Relaxed crystal structures

Hf2ZrN4 (Cmcm), relaxed in r2SCANh:
{"group": "Cmcm", "cell": {"a": 3.101, "b": 10.353, "c": 10.406}, "sites": [["Hf", "8f", 0, 0.3683, 0.0726], ["Zr", "4c", 0, 0.1148, 0.25], ["N", "4a", 0, 0, 0], ["N", "4c", 0, 0.4729, 0.25], ["N", "8f", 0, 0.2701, 0.6204]]}

Hf2ZrN4 (C2/m), relaxed in r2SCANh:
{"group": "C2/m", "cell": {"a": 10.65, "b": 3.215, "c": 5.626, "beta": 105.37}, "sites": [["Hf", "4i", 0.7286, 0, 0.2273], ["Zr", "2d", 0, 0.5, 0.5], ["N", "4i", 0.1214, 0, 0.3908], ["N", "4i", 0.344, 0, 0.1593]]}
